Relaxed structures from a DFT study of interstitial H near the interface of Si3N4 on the polar faces of GaN

They can include metastable forms and reference structures, such as a clean host or a free molecule. Learned potentials proposed many of the starting structures, and made any amorphous part.

A periodic cell (Ga75H22N146Si50, charge -1), relaxed in r2SCAN:
293
Lattice="11.4786 0 0 -0.4415 11.4701 0 -0.2932 -0.2245 23.9293" pbc="T T T"
H 7.224 10.317 0.015
N 10.174 1.236 0.438
N 0.047 6.621 0.539
N 9.194 4.413 0.676
N 1.699 0.433 0.846
N 7.005 1.971 0.799
N 3.85 2.716 0.831
N 0.772 3.561 0.832
N 6.14 4.985 0.758
N 2.18 8.859 0.823
N 10.554 9.635 0.77
N 4.329 11.1 0.788
N 3.067 5.776 0.864
N 8.313 7.359 0.909
N 5.274 8.082 0.884
N 7.427 10.409 1.001
Ga 8.755 2.504 1.232
Ga 10.147 7.838 1.323
Ga 9.245 10.972 1.291
Ga 3.387 0.904 1.445
Ga 0.411 1.677 1.351
Ga 5.7 3.176 1.397
Ga 10.962 4.876 1.406
Ga 7.855 5.565 1.445
Ga 4.762 6.264 1.403
Ga 1.791 7.03 1.352
Ga 0.851 10.181 1.373
Ga 6.547 0.28 1.451
Ga 2.59 4.083 1.452
Ga 7.011 8.619 1.541
Ga 3.927 9.344 1.48
N 0.36 1.74 3.332
N 8.802 2.506 3.261
N 10.973 4.832 3.331
N 1.697 7.091 3.342
N 10.11 7.846 3.295
N 9.226 10.937 3.282
N 6.54 0.199 3.402
N 3.479 0.949 3.399
N 5.657 3.262 3.361
N 2.574 4.002 3.399
N 7.879 5.551 3.369
N 4.819 6.319 3.376
N 7.006 8.613 3.449
N 3.914 9.365 3.402
N 0.82 10.122 3.353
Ga 7.018 2 3.949
Ga 1.686 0.449 3.976
Ga 10.095 1.235 3.979
Ga 3.904 2.735 4.019
Ga 0.806 3.508 3.988
Ga 9.215 4.268 3.969
Ga 6.105 5.031 4.008
Ga 3.027 5.807 3.97
Ga -0.049 6.603 4.003
Ga 8.356 7.336 4.002
Ga 5.233 8.085 4.045
Ga 2.125 8.862 4.011
Ga 10.534 9.646 3.96
Ga 7.464 10.427 3.995
Ga 4.348 11.158 4.048
N 10.091 1.22 5.946
N 7.005 1.987 5.922
N 0.807 3.508 5.945
N 9.213 4.273 5.923
N 3.018 5.804 5.937
N 8.341 7.344 5.945
N 10.526 9.646 5.924
N 7.453 10.412 5.948
N 1.685 0.454 5.952
N 3.898 2.741 5.97
N 6.111 5.032 5.95
N -0.069 6.582 5.952
N 5.223 8.095 5.981
N 2.127 8.874 5.961
N 4.34 11.158 5.992
Ga 6.557 0.206 6.589
Ga 3.442 0.963 6.615
Ga 0.377 1.728 6.616
Ga 8.761 2.49 6.575
Ga 5.67 3.242 6.582
Ga 2.574 4.022 6.592
Ga 10.978 4.787 6.579
Ga 7.88 5.552 6.551
Ga 4.779 6.299 6.59
Ga 1.709 7.085 6.586
Ga 10.1 7.877 6.592
Ga 7 8.624 6.567
Ga 3.89 9.37 6.606
Ga 0.805 10.149 6.613
Ga 9.214 10.908 6.602
N 6.538 0.19 8.549
N 8.75 2.491 8.526
N 5.657 3.233 8.531
N 2.569 4.016 8.55
N 10.986 4.788 8.53
N 7.869 5.562 8.487
N 4.778 6.286 8.535
N 1.709 7.088 8.528
N 10.1 7.903 8.54
N 6.985 8.625 8.51
N 3.879 9.354 8.544
N 3.435 0.963 8.57
N 0.38 1.723 8.589
N 0.806 10.145 8.585
N 9.206 10.904 8.561
Ga 9.197 4.297 9.111
Ga 6.117 5.014 9.147
Ga -0.063 6.599 9.132
Ga 8.324 7.352 9.11
Ga 5.221 8.08 9.135
Ga 10.077 1.222 9.191
Ga 6.982 1.974 9.178
Ga 3.888 2.747 9.212
Ga 0.825 3.51 9.236
Ga 3.003 5.798 9.196
Ga 2.121 8.858 9.226
Ga 7.435 10.394 9.184
Ga 4.308 11.137 9.173
Ga 1.696 0.436 9.284
Ga 10.536 9.677 9.287
N 9.186 4.334 11.029
N -0.073 6.631 11.048
N 8.326 7.372 11.02
N 10.047 1.234 11.128
N 6.975 1.954 11.14
N 6.123 4.978 11.095
N 2.99 5.798 11.139
N 5.223 8.043 11.068
N 7.415 10.389 11.148
N 4.262 11.088 11.106
N 3.881 2.75 11.164
N 0.816 3.522 11.228
N 2.125 8.832 11.183
N 1.7 0.418 11.263
N 10.538 9.737 11.315
Ga 10.946 4.862 11.643
Ga 6.461 0.149 11.712
Ga 8.756 2.56 11.679
Ga 7.856 5.613 11.695
Ga 4.782 6.246 11.704
Ga 10.072 7.891 11.727
Ga 6.977 8.581 11.694
Ga 0.335 1.706 11.85
Ga 5.653 3.21 11.772
Ga 1.66 7.047 11.821
Ga 3.912 9.278 11.757
Ga 3.471 0.957 11.863
Ga 2.591 4.047 11.924
Ga 9.11 10.993 11.881
Ga 0.908 10.097 12.041
H 3.728 1.1 13.439
H 0.189 1.52 13.384
N 6.092 -0.016 13.541
N 8.901 2.947 13.524
N 10.77 5.186 13.565
N 8.051 5.755 13.601
N 4.993 6.096 13.598
N 9.962 7.8 13.616
N 6.948 8.268 13.575
N 1.379 7.114 13.735
N 4.021 8.677 13.744
N 2.948 4.259 13.793
N 9.017 -0.027 13.924
N 5.57 3.121 13.855
H -0.038 4.524 13.993
N 1.512 9.8 13.99
H 6.545 3.365 14.071
Si 9.125 4.562 14.064
Si 8.36 7.394 14.13
H 4.227 9.61 14.135
Si 5.46 7.609 14.196
Si -0.245 6.823 14.257
H 0.445 2.658 14.449
Si 4.551 4.636 14.354
Si 2.341 8.333 14.501
H 9.318 10.963 14.499
Si 5.591 1.309 14.582
Si 6.95 11.155 14.616
Si 8.818 1.708 14.686
N 0.545 3.408 15.137
N 7.247 1.357 15.271
Si 2.171 3.895 15.265
Si 0.837 10.573 15.306
N 1.506 0.788 15.498
N 9.188 4.331 15.731
N 10.634 10.643 15.725
N 10.083 1.852 15.844
N 3.36 2.718 15.843
N 8.406 7.784 15.826
N 4.652 0.44 15.904
N 5.646 7.655 15.904
N 6.575 10.155 15.923
N -0.409 6.768 15.992
N 4.711 4.811 16.084
Si 10.6 3.461 16.158
N 2.765 8.059 16.189
Si -0.138 0.803 16.261
Si 3 1.153 16.273
H 9.034 5.127 16.337
N 1.96 5.248 16.389
Si 7.017 8.563 16.439
Si 9.764 7.585 16.863
Si 4.333 7.94 16.909
Si 5.27 10.848 16.935
Si 4.536 3.315 16.976
N 1.256 10.042 16.951
H 6.43 2.042 17.061
Si 0.5 5.757 17.135
Si 3.451 5.379 17.204
Si -0.396 10.226 17.45
N 11.072 4.203 17.597
N 4.224 9.577 17.561
N 5.7 2.338 17.716
Si 2.471 9.185 17.669
N 10.143 8.907 17.846
N 2.611 1.331 17.931
H 6.806 6.069 17.869
N -0.19 0.461 17.956
N 9.407 6.408 18.064
N 4.056 6.693 18.1
N 7.08 8.763 18.146
N 6.884 0.101 18.178
N 3.503 3.983 18.194
H 2.065 0.589 18.343
N 0.633 6.765 18.559
H 8.671 2.193 18.794
Si 7.946 6.008 18.8
Si 2.673 2.714 18.933
Si 7.442 10.347 18.877
Si 10.06 3.913 19.041
H 0.034 10.149 19.027
Si 5.943 1.256 19.151
N 9.613 2.249 19.166
N 8.351 4.442 19.339
Si 10.586 6.548 19.331
Si 10.364 0.734 19.403
N 2.065 8.862 19.433
N 9.043 10.693 19.521
Si 10.316 9.378 19.65
Si 6.533 8.13 19.718
Si 4.283 6.278 19.823
N 5.003 -0.072 19.963
N 1.3 3.013 19.959
Si 1.606 7.249 19.971
N 3.807 2.293 20.132
N 10.946 5.004 20.052
N 5.437 4.903 20.169
N 2.582 5.837 20.259
N 7.556 6.89 20.254
N 9.987 7.823 20.285
N 4.923 7.923 20.276
N 6.686 9.755 20.317
N 6.407 2.476 20.361
Si 7.118 4.047 20.433
N 2.15 0.284 20.513
Si 1.128 4.643 20.601
Si 4.9 3.362 20.747
Si 3.782 0.725 20.789
Si 4.824 9.74 20.818
Si 1.712 10.037 20.768
Si 1.142 1.577 21.048
N 11.002 0.952 21.124
N 0.034 9.758 21.167
Si 8.777 7.421 21.442
N 0.749 7.304 21.581
H 0.273 8.241 21.617
H -0.311 10.596 21.625
N 3.202 9.869 21.738
Si 7.319 10.102 21.908
N 8.388 0.301 22.136
N 7.373 4.306 22.173
N 0.787 4.797 22.315
N 9.576 6.035 22.349
N 8.26 8.761 22.33
N 4.529 3.635 22.41
N 5.591 10.162 22.414
H 7.583 0.83 22.491
N 4.099 0.936 22.47
Si 9.824 1.269 22.47
N 1.688 2.28 22.538
N 10.127 3.039 22.522
H 5.498 6.124 22.564
Si -0.134 6.217 22.631
Si 8.984 4.412 22.821
Si 5.796 4.725 22.933
Si 3.439 2.4 23.035
Si 0.392 3.332 23.035
Si 4.106 10.836 22.967
H 1.94 8.634 23.73
H 10.213 9.394 23.675
H 7.969 7.291 23.826
H 5.016 7.911 23.793

A periodic cell (Ga75H22N146Si50, charge -1), relaxed in r2SCAN:
293
Lattice="11.4786 0 0 -0.4415 11.4701 0 -0.2932 -0.2245 23.9293" pbc="T T T"
H 7.212 10.336 0.029
N 10.152 1.248 0.445
N 0.012 6.636 0.561
N 9.165 4.417 0.695
N 1.68 0.448 0.838
N 6.985 1.982 0.801
N 3.825 2.737 0.849
N 0.746 3.585 0.846
N 6.116 4.999 0.756
N 2.16 8.873 0.83
N 10.531 9.648 0.776
N 4.305 11.126 0.821
N 3.043 5.794 0.863
N 8.29 7.371 0.927
N 5.252 8.099 0.888
N 7.408 10.424 1.015
Ga 8.73 2.513 1.252
Ga 10.12 7.854 1.347
Ga 9.225 10.988 1.307
Ga 0.393 1.693 1.355
Ga 5.683 3.191 1.403
Ga 10.931 4.888 1.427
Ga 4.74 6.279 1.404
Ga 1.77 7.046 1.36
Ga 0.833 10.198 1.379
Ga 6.528 0.296 1.467
Ga 3.362 0.926 1.464
Ga 2.567 4.105 1.466
Ga 7.828 5.576 1.455
Ga 3.907 9.359 1.491
Ga 6.988 8.633 1.551
N 0.348 1.75 3.332
N 8.79 2.513 3.269
N 10.957 4.841 3.344
N 1.683 7.101 3.346
N 10.098 7.857 3.306
N 9.215 10.948 3.289
N 6.53 0.21 3.412
N 3.464 0.961 3.409
N 5.647 3.271 3.364
N 2.561 4.014 3.406
N 7.866 5.559 3.374
N 4.807 6.328 3.375
N 3.903 9.376 3.409
N 0.808 10.134 3.353
N 6.995 8.624 3.455
Ga 1.673 0.46 3.986
Ga 10.085 1.245 3.99
Ga 7.007 2.01 3.962
Ga 3.894 2.747 4.026
Ga 0.794 3.517 3.995
Ga 9.2 4.276 3.98
Ga 6.094 5.04 4.013
Ga 3.016 5.818 3.975
Ga -0.06 6.612 4.012
Ga 8.343 7.344 4.008
Ga 5.223 8.093 4.049
Ga 2.114 8.872 4.014
Ga 10.524 9.657 3.969
Ga 7.454 10.437 4.003
Ga 4.337 11.169 4.053
N 7.005 1.994 5.928
N 0.804 3.511 5.946
N 9.209 4.276 5.927
N 3.017 5.807 5.935
N 8.34 7.345 5.945
N 10.523 9.652 5.924
N 7.455 10.419 5.95
N 1.682 0.462 5.953
N 10.089 1.226 5.952
N 3.899 2.748 5.971
N 6.113 5.034 5.951
N -0.072 6.585 5.955
N 5.225 8.099 5.979
N 2.125 8.879 5.958
N 4.34 11.166 5.992
Ga 6.56 0.212 6.593
Ga 3.441 0.97 6.616
Ga 0.376 1.734 6.625
Ga 8.761 2.495 6.588
Ga 5.67 3.247 6.591
Ga 2.572 4.025 6.594
Ga 10.974 4.787 6.584
Ga 7.881 5.555 6.56
Ga 4.781 6.3 6.585
Ga 1.708 7.087 6.583
Ga 10.097 7.883 6.593
Ga 7.005 8.629 6.566
Ga 3.892 9.375 6.599
Ga 0.803 10.155 6.612
Ga 9.214 10.914 6.611
N 6.555 0.193 8.547
N 8.761 2.493 8.536
N 5.667 3.232 8.536
N 2.574 4.012 8.546
N 10.988 4.779 8.528
N 7.881 5.561 8.492
N 4.791 6.278 8.521
N 1.714 7.082 8.518
N 10.104 7.905 8.535
N 7.007 8.627 8.5
N 3.897 9.356 8.53
N 3.443 0.966 8.564
N 0.388 1.724 8.592
N 0.812 10.147 8.573
N 9.217 10.905 8.567
Ga 9.203 4.297 9.133
Ga -0.065 6.592 9.112
Ga 8.334 7.35 9.121
Ga 5.244 8.074 9.108
Ga 10.088 1.222 9.199
Ga 6.995 1.976 9.188
Ga 3.896 2.748 9.216
Ga 0.833 3.511 9.243
Ga 6.131 5.013 9.155
Ga 3.018 5.793 9.181
Ga 2.133 8.859 9.198
Ga 7.446 10.392 9.189
Ga 4.324 11.145 9.159
Ga 1.707 0.434 9.28
Ga 10.55 9.674 9.288
N -0.085 6.613 11.017
N 8.347 7.362 11.031
N 5.272 8.028 11.019
N 10.069 1.228 11.136
N 7 1.955 11.149
N 9.197 4.328 11.054
N 6.148 4.972 11.097
N 3.015 5.789 11.116
N 2.155 8.827 11.134
N 4.293 11.102 11.082
N 1.719 0.41 11.25
N 3.896 2.751 11.165
N 0.83 3.518 11.236
N 7.435 10.384 11.153
N 10.565 9.726 11.314
Ga 6.482 0.151 11.715
Ga 8.78 2.551 11.703
Ga 10.959 4.857 11.659
Ga 7.87 5.614 11.733
Ga 4.807 6.255 11.691
Ga 1.656 7.035 11.734
Ga 10.092 7.882 11.734
Ga 7 8.571 11.709
Ga 3.961 9.279 11.679
Ga 5.669 3.208 11.773
Ga 3.489 0.951 11.858
Ga 0.362 1.694 11.85
Ga 2.607 4.053 11.927
Ga 9.136 10.98 11.871
Ga 0.954 10.08 12.031
H 3.705 1.084 13.426
H 0.234 1.49 13.387
N 6.129 0.023 13.549
N 8.973 2.921 13.553
N 10.793 5.177 13.592
N 5.046 6.101 13.57
N 1.352 7.097 13.608
N 9.988 7.799 13.625
N 6.993 8.27 13.59
N 4.12 8.723 13.57
N 8.09 5.752 13.651
N 2.953 4.274 13.8
N 9.046 -0.039 13.945
N 5.59 3.126 13.855
N 1.616 9.748 13.946
H -0.006 4.518 14.003
H 4.251 9.646 14.007
H 6.558 3.393 14.073
Si 9.162 4.545 14.092
Si 8.396 7.41 14.165
Si 5.472 7.625 14.208
Si 4.562 4.665 14.337
Si -0.212 6.828 14.25
Si 2.471 8.206 14.326
H 0.463 2.615 14.457
H 9.337 10.917 14.482
Si 5.645 1.342 14.597
Si 6.972 11.159 14.628
Si 8.872 1.687 14.722
N 0.566 3.357 15.153
N 7.293 1.366 15.298
Si 2.18 3.889 15.275
Si 0.99 10.487 15.295
N 1.569 0.719 15.515
N 3.104 7.575 15.694
N 10.745 10.554 15.704
N 3.369 2.719 15.848
N 9.223 4.275 15.756
N 4.679 0.46 15.902
N 10.144 1.778 15.913
N 5.726 7.668 15.912
N 8.491 7.876 15.871
N 6.595 10.176 15.945
N -0.368 6.793 16.023
N 4.73 4.804 16.056
Si 10.643 3.416 16.187
Si -0.056 0.726 16.271
Si 3.041 1.156 16.285
H 9.059 5.06 16.374
N 1.931 5.189 16.437
Si 7.042 8.582 16.459
Si 4.283 7.893 16.81
Si 9.821 7.59 16.914
N 1.368 9.92 16.948
Si 5.249 10.836 16.914
Si 4.538 3.34 16.976
H 6.416 2.039 17.088
Si 3.477 5.426 17.14
Si 0.508 5.753 17.178
Si -0.291 10.137 17.331
N 4.184 9.545 17.482
N 11.066 4.203 17.624
N 5.686 2.353 17.732
H 2.418 7.815 17.669
H 6.804 6.045 17.83
N 2.6 1.345 17.937
N -0.102 0.272 18.018
N 10.32 8.906 18.001
Si 2.517 9.204 17.957
N 9.39 6.43 18.096
N 4.197 6.637 18.077
N 6.807 0.099 18.195
N 3.509 4.017 18.187
N 7.086 8.774 18.174
H 2.028 0.62 18.345
H 8.753 2.119 18.584
N 0.592 6.748 18.646
Si 7.911 5.992 18.794
Si 2.681 2.748 18.919
Si 7.354 10.36 18.899
Si 10.043 3.883 19.045
N 9.639 2.193 19.08
Si 5.874 1.265 19.165
N 8.337 4.421 19.339
Si 10.366 0.681 19.4
Si 10.544 6.506 19.39
N 8.966 10.683 19.518
N 2.028 8.95 19.62
Si 6.472 8.134 19.721
Si 10.099 9.307 19.705
Si 4.267 6.275 19.789
N 4.929 -0.097 19.983
N 1.313 3.046 19.967
Si 1.572 7.299 20.026
N 3.814 2.289 20.112
N 10.898 4.963 20.092
N 5.424 4.896 20.187
N 2.555 5.89 20.293
N 7.474 6.867 20.251
N 9.885 7.764 20.343
N 4.861 7.942 20.287
N 6.621 9.758 20.341
N 6.384 2.46 20.387
Si 7.095 4.03 20.435
N 2.109 0.335 20.583
Si 1.111 4.671 20.608
Si 3.752 0.746 20.824
Si 4.882 3.366 20.763
N -0.126 9.913 20.8
Si 1.63 10.108 20.828
Si 4.752 9.733 20.858
N 10.964 0.99 21.128
Si 1.111 1.639 21.064
H -0.514 10.754 21.24
Si 8.667 7.373 21.479
N 0.671 7.377 21.631
H 0.124 8.241 21.592
N 3.109 9.904 21.834
Si 7.251 10.1 21.929
N 8.355 0.294 22.158
N 7.346 4.3 22.179
N 0.753 4.843 22.327
N 8.187 8.747 22.339
N 4.489 3.66 22.418
N 9.518 6.03 22.385
N 5.529 10.169 22.442
H 7.554 0.829 22.512
N 4.084 0.974 22.495
Si 9.788 1.281 22.493
N 10.101 3.051 22.537
N 1.658 2.327 22.554
H 5.489 6.144 22.564
Si -0.194 6.24 22.671
Si 8.946 4.404 22.845
Si 5.77 4.742 22.93
Si 4.057 10.867 23.007
Si 3.412 2.431 23.057
Si 0.363 3.373 23.053
H 1.937 8.649 23.738
H 10.168 9.405 23.684
H 7.946 7.304 23.845
H 4.995 7.933 23.798

A periodic cell (Ga75H22N146Si50, charge -1), relaxed in r2SCAN:
293
Lattice="11.4786 0 0 -0.4415 11.4701 0 -0.2932 -0.2245 23.9293" pbc="T T T"
H 7.222 10.313 0.013
N 10.17 1.236 0.438
N 0.043 6.621 0.535
N 9.19 4.414 0.674
N 1.696 0.433 0.843
N 7.003 1.97 0.795
N 3.847 2.716 0.83
N 0.768 3.561 0.829
N 6.134 4.985 0.76
N 2.176 8.859 0.821
N 10.55 9.635 0.768
N 4.326 11.1 0.785
N 3.063 5.777 0.861
N 8.309 7.358 0.906
N 5.27 8.082 0.882
N 7.424 10.408 0.999
Ga 8.752 2.504 1.231
Ga 0.408 1.678 1.35
Ga 1.787 7.031 1.348
Ga 10.143 7.838 1.32
Ga 9.242 10.971 1.291
Ga 6.544 0.279 1.448
Ga 3.384 0.904 1.443
Ga 5.697 3.175 1.395
Ga 2.586 4.084 1.45
Ga 10.959 4.876 1.403
Ga 7.851 5.565 1.444
Ga 4.757 6.265 1.403
Ga 0.847 10.181 1.37
Ga 7.007 8.619 1.539
Ga 3.924 9.344 1.477
N 0.357 1.74 3.33
N 8.798 2.506 3.258
N 10.969 4.832 3.328
N 1.693 7.091 3.339
N 10.106 7.846 3.292
N 9.222 10.937 3.28
N 6.536 0.199 3.399
N 3.476 0.949 3.397
N 5.654 3.261 3.359
N 2.57 4.002 3.396
N 7.875 5.551 3.367
N 4.815 6.319 3.374
N 7.003 8.613 3.447
N 3.91 9.366 3.4
N 0.816 10.122 3.35
Ga 7.015 2 3.948
Ga 1.682 0.449 3.974
Ga 10.091 1.235 3.976
Ga 3.9 2.735 4.016
Ga 0.802 3.509 3.985
Ga 9.212 4.268 3.967
Ga 6.102 5.031 4.006
Ga 3.022 5.807 3.968
Ga -0.053 6.603 4
Ga 8.352 7.337 4
Ga 5.229 8.085 4.043
Ga 2.122 8.862 4.008
Ga 10.531 9.646 3.958
Ga 7.46 10.427 3.992
Ga 4.344 11.158 4.045
N 1.681 0.455 5.949
N 10.087 1.221 5.943
N 7.001 1.987 5.919
N 0.803 3.508 5.942
N 9.209 4.274 5.92
N 6.107 5.032 5.948
N 3.014 5.805 5.935
N -0.072 6.583 5.949
N 8.337 7.344 5.943
N 10.523 9.646 5.921
N 7.449 10.412 5.945
N 3.895 2.741 5.967
N 5.22 8.096 5.978
N 2.123 8.875 5.958
N 4.336 11.158 5.989
Ga 7.877 5.552 6.548
Ga 6.553 0.207 6.587
Ga 3.438 0.964 6.613
Ga 0.373 1.729 6.613
Ga 8.757 2.49 6.572
Ga 5.666 3.243 6.58
Ga 2.57 4.023 6.589
Ga 10.974 4.788 6.577
Ga 4.776 6.299 6.587
Ga 1.705 7.086 6.584
Ga 10.097 7.878 6.589
Ga 6.997 8.624 6.565
Ga 3.886 9.37 6.603
Ga 0.801 10.149 6.611
Ga 9.21 10.908 6.599
N 6.534 0.19 8.546
N 8.747 2.492 8.523
N 5.653 3.234 8.528
N 2.566 4.017 8.546
N 10.982 4.789 8.526
N 7.866 5.563 8.484
N 4.774 6.287 8.532
N 1.705 7.089 8.525
N 10.096 7.903 8.538
N 6.981 8.625 8.507
N 3.875 9.355 8.541
N 3.431 0.963 8.567
N 0.377 1.724 8.586
N 0.802 10.145 8.582
N 9.203 10.905 8.558
Ga 9.193 4.298 9.108
Ga 6.113 5.014 9.145
Ga -0.067 6.599 9.129
Ga 8.32 7.353 9.107
Ga 5.217 8.081 9.132
Ga 10.073 1.222 9.188
Ga 6.978 1.975 9.175
Ga 3.884 2.747 9.209
Ga 0.821 3.511 9.232
Ga 2.999 5.799 9.193
Ga 2.118 8.859 9.224
Ga 7.431 10.395 9.181
Ga 4.304 11.138 9.169
Ga 1.692 0.437 9.281
Ga 10.533 9.678 9.284
N 9.182 4.335 11.025
N -0.077 6.632 11.045
N 8.322 7.374 11.017
N 10.043 1.235 11.124
N 6.971 1.954 11.136
N 6.119 4.979 11.091
N 2.986 5.799 11.135
N 5.219 8.044 11.065
N 7.411 10.389 11.144
N 4.258 11.088 11.102
N 3.877 2.751 11.161
N 0.812 3.523 11.224
N 2.121 8.834 11.18
N 1.695 0.419 11.26
N 10.534 9.738 11.312
Ga 10.942 4.863 11.639
Ga 6.457 0.15 11.709
Ga 8.752 2.561 11.675
Ga 7.852 5.614 11.692
Ga 4.779 6.247 11.701
Ga 10.069 7.891 11.724
Ga 6.973 8.582 11.691
Ga 0.331 1.708 11.846
Ga 5.649 3.21 11.77
Ga 1.656 7.048 11.818
Ga 3.908 9.279 11.755
Ga 3.467 0.958 11.859
Ga 2.587 4.048 11.921
Ga 9.106 10.994 11.878
Ga 0.904 10.098 12.039
H 3.723 1.101 13.434
H 0.188 1.528 13.38
N 6.087 -0.018 13.537
N 8.894 2.949 13.519
N 10.765 5.187 13.561
N 8.047 5.757 13.598
N 4.989 6.097 13.594
N 9.959 7.801 13.614
N 6.945 8.269 13.572
N 1.376 7.114 13.732
N 4.018 8.678 13.741
N 2.943 4.26 13.79
N 9.013 -0.027 13.918
N 5.566 3.122 13.851
H -0.044 4.524 13.989
N 1.507 9.8 13.988
H 6.54 3.366 14.068
Si 9.12 4.563 14.06
Si 8.358 7.395 14.127
H 4.224 9.611 14.132
Si 5.457 7.609 14.192
Si -0.248 6.823 14.254
H 0.439 2.663 14.444
Si 4.547 4.638 14.35
Si 2.337 8.333 14.498
H 9.313 10.964 14.494
Si 5.588 1.309 14.578
Si 6.945 11.155 14.611
Si 8.813 1.709 14.68
N 0.54 3.41 15.134
N 7.242 1.357 15.264
Si 2.166 3.895 15.263
Si 0.834 10.573 15.304
N 1.505 0.789 15.493
N 9.183 4.333 15.727
N 10.632 10.646 15.726
N 10.082 1.851 15.83
N 3.356 2.72 15.84
N 8.404 7.786 15.824
N 4.648 0.44 15.899
N 5.643 7.656 15.901
N 6.571 10.155 15.918
N -0.413 6.767 15.99
N 4.707 4.813 16.08
Si 10.591 3.459 16.154
N 2.761 8.06 16.186
Si -0.14 0.807 16.253
Si 2.998 1.154 16.27
H 9.028 5.127 16.333
N 1.956 5.248 16.387
Si 7.013 8.565 16.436
Si 9.763 7.588 16.861
Si 4.33 7.941 16.905
N 1.254 10.046 16.95
Si 5.266 10.85 16.932
Si 4.532 3.318 16.971
H 6.439 2.058 17.067
Si 0.496 5.756 17.132
Si 3.448 5.38 17.201
Si -0.396 10.235 17.451
N 11.069 4.198 17.593
N 4.22 9.578 17.558
N 5.695 2.342 17.711
Si 2.469 9.186 17.665
N 10.144 8.911 17.845
N 2.611 1.331 17.929
H 6.808 6.063 17.869
N -0.185 0.478 17.951
N 9.407 6.41 18.062
N 4.054 6.694 18.097
N 7.078 8.765 18.142
N 6.872 0.1 18.173
N 3.501 3.984 18.192
H 2.061 0.591 18.341
N 0.632 6.768 18.554
Si 7.947 6.011 18.8
Si 2.673 2.714 18.93
Si 7.437 10.352 18.87
Si 10.056 3.913 19.029
H 0.029 10.163 19.024
Si 5.936 1.261 19.143
N 9.615 2.252 19.152
H 8.616 2.228 19.315
Si 10.586 6.549 19.329
Si 10.365 0.736 19.394
N 8.354 4.451 19.358
N 2.061 8.863 19.429
N 9.04 10.7 19.514
Si 10.313 9.38 19.647
Si 6.53 8.134 19.714
Si 4.277 6.284 19.82
N 5.002 -0.07 19.963
N 1.303 3.01 19.96
N 10.947 5.006 20.044
Si 1.603 7.25 19.967
N 3.814 2.29 20.124
N 5.432 4.907 20.17
N 2.579 5.839 20.257
N 7.551 6.893 20.252
N 9.982 7.825 20.282
N 4.92 7.927 20.272
N 6.685 9.759 20.313
N 6.417 2.486 20.353
Si 7.104 4.075 20.437
N 2.147 0.285 20.512
Si 1.124 4.642 20.596
Si 4.9 3.361 20.746
Si 3.78 0.725 20.788
Si 4.822 9.743 20.815
Si 1.711 10.036 20.764
Si 1.137 1.575 21.049
N 11.001 0.941 21.133
N 0.031 9.759 21.159
Si 8.774 7.423 21.439
N 0.746 7.306 21.578
H 0.271 8.243 21.614
H -0.315 10.6 21.611
N 3.2 9.87 21.735
Si 7.316 10.104 21.904
N 8.384 0.306 22.133
N 7.364 4.317 22.177
N 0.783 4.797 22.311
N 9.572 6.035 22.345
N 8.258 8.764 22.327
N 4.525 3.634 22.408
N 5.59 10.164 22.412
H 7.585 0.828 22.509
N 4.096 0.937 22.468
Si 9.826 1.265 22.474
N 1.685 2.28 22.537
N 10.122 3.037 22.52
H 5.482 6.125 22.567
Si -0.138 6.217 22.627
Si 8.979 4.413 22.82
Si 5.787 4.728 22.936
Si 3.435 2.4 23.034
Si 0.387 3.333 23.032
Si 4.103 10.837 22.964
H 1.936 8.635 23.727
H 10.209 9.395 23.673
H 7.965 7.289 23.823
H 5.011 7.91 23.791
